Relaxed structures: Zn2SnO4

In Zn2SnO4, one O atom in 16 (3-fold site) was replaced by P or S. All runs used one cell of 28 atoms, in which the atoms and the lattice relaxed.

Zn2SnO4 (Cmmm), relaxed in r2SCAN (VASP):
{"group": "Cmmm", "cell": {"a": 5.707, "b": 8.933, "c": 3.23}, "sites": [["O", "4g", 0.2467, 0.5, 0], ["O", "4j", 0, 0.276, 0.5], ["Sn", "2c", 0, 0.5, 0.5], ["Zn", "4i", 0, 0.163, 0]]}

P substituting for O (3-fold site) in Zn2SnO4 (Cmmm), 1 in 16, relaxed in r2SCAN (VASP):
28
Lattice="0 0 6.6018 5.6908 -0.002 3.3009 -0.0032 9.2081 -3.3009" pbc="T T T"
O 0.537 6.929 -1.655
O 1.386 4.515 0.085
Zn 2.9 5.961 0.204
Sn 2.8 0.135 1.646
O 2.806 2.106 1.646
O 3.198 7.19 1.646
Zn 2.9 5.961 3.087
O 1.386 4.515 3.206
O 4.316 4.56 3.24
O 4.228 0.048 3.288
Zn 5.679 1.525 3.31
Zn 2.848 3.066 3.313
O 1.401 0.065 3.4
Zn 5.629 7.811 3.392
Sn 2.848 0.029 4.946
O 2.858 2.066 4.946
O 5.631 2.519 4.946
Sn 0.075 4.449 4.946
Sn 5.642 4.555 4.946
O 5.556 6.655 4.946
P 2.246 6.957 4.946
O 1.401 0.065 6.493
Zn 5.629 7.811 6.501
O 4.228 0.048 6.605
Zn 5.679 1.525 6.583
Zn 2.848 3.066 6.58
O 4.316 4.56 6.652
O 5.675 2.46 8.247

P substituting for O (3-fold site) in Zn2SnO4 (Cmmm), 1 in 16, relaxed in PBEsol (VASP):
28
Lattice="0 0 6.6127 5.6744 -0.0077 3.3063 -0.0125 9.196 -3.3063" pbc="T T T"
O 0.516 6.893 -1.658
O 1.388 4.512 0.082
Zn 2.896 5.958 0.206
Sn 2.787 0.13 1.648
O 2.79 2.105 1.648
O 3.211 7.175 1.648
Zn 2.896 5.958 3.091
O 1.388 4.512 3.214
O 4.3 4.55 3.238
O 4.217 0.048 3.295
Zn 5.661 1.524 3.315
Zn 2.842 3.054 3.316
O 1.386 0.057 3.403
Zn 5.594 7.789 3.392
Sn 2.835 0.028 4.955
O 2.842 2.071 4.955
O 5.61 2.506 4.955
Sn 0.081 4.449 4.955
Sn 5.623 4.546 4.955
O 5.513 6.649 4.955
P 2.235 6.936 4.955
O 1.386 0.057 6.507
Zn 5.594 7.789 6.518
O 4.217 0.048 6.614
Zn 5.661 1.524 6.594
Zn 2.842 3.054 6.593
O 4.3 4.55 6.672
O 5.654 2.45 8.261

S substituting for O (3-fold site) in Zn2SnO4 (Cmmm), 1 in 16, relaxed in r2SCAN (VASP):
28
Lattice="0 0 6.5009 5.7233 0.023 3.2505 0.0365 9.1006 -3.2505" pbc="T T T"
O 0.098 6.572 -1.611
Zn 0.009 1.518 0.011
O 1.364 4.472 0.036
Zn 2.62 5.962 0.237
Sn 2.819 0.172 1.64
O 2.805 2.14 1.64
Sn 5.702 4.566 1.64
O 0.378 6.533 1.64
O 3.072 7.152 1.64
Zn 2.62 5.962 3.043
O 1.364 4.472 3.244
O 4.295 4.557 3.232
O 1.43 0.038 3.276
O 4.277 0.109 3.283
Zn 0.009 1.518 3.269
Zn 2.884 3.088 3.294
Zn 5.651 7.636 3.28
Sn 2.856 0.053 4.89
O 2.805 2.063 4.89
O 5.647 2.547 4.89
Sn 5.646 4.553 4.89
S 3.247 6.94 4.89
O 1.43 0.038 6.504
O 4.277 0.109 6.497
Zn 2.884 3.088 6.486
O 4.295 4.557 6.548
Zn 5.651 7.636 6.5
O 5.687 2.554 8.141

S substituting for O (3-fold site) in Zn2SnO4 (Cmmm), 1 in 16, relaxed in PBEsol (VASP):
28
Lattice="0 0 6.5109 5.708 0.029 3.2555 0.0461 9.0858 -3.2555" pbc="T T T"
O 0.138 6.57 -1.613
Zn 0.01 1.52 0.01
O 1.365 4.462 0.035
Zn 2.589 5.975 0.231
Sn 2.812 0.166 1.642
O 2.785 2.139 1.642
Sn 5.684 4.567 1.642
O 0.413 6.527 1.642
O 3.1 7.134 1.642
Zn 2.589 5.975 3.054
O 1.365 4.462 3.249
O 4.276 4.56 3.237
O 1.417 0.032 3.282
O 4.273 0.109 3.288
Zn 0.01 1.52 3.274
Zn 2.888 3.082 3.297
Zn 5.652 7.629 3.284
Sn 2.85 0.054 4.898
O 2.786 2.068 4.898
O 5.621 2.542 4.898
Sn 5.629 4.552 4.898
S 3.289 6.921 4.898
O 1.417 0.032 6.514
O 4.273 0.109 6.507
Zn 2.888 3.082 6.498
Zn 5.652 7.629 6.511
O 4.276 4.56 6.558
O 5.659 2.55 8.153
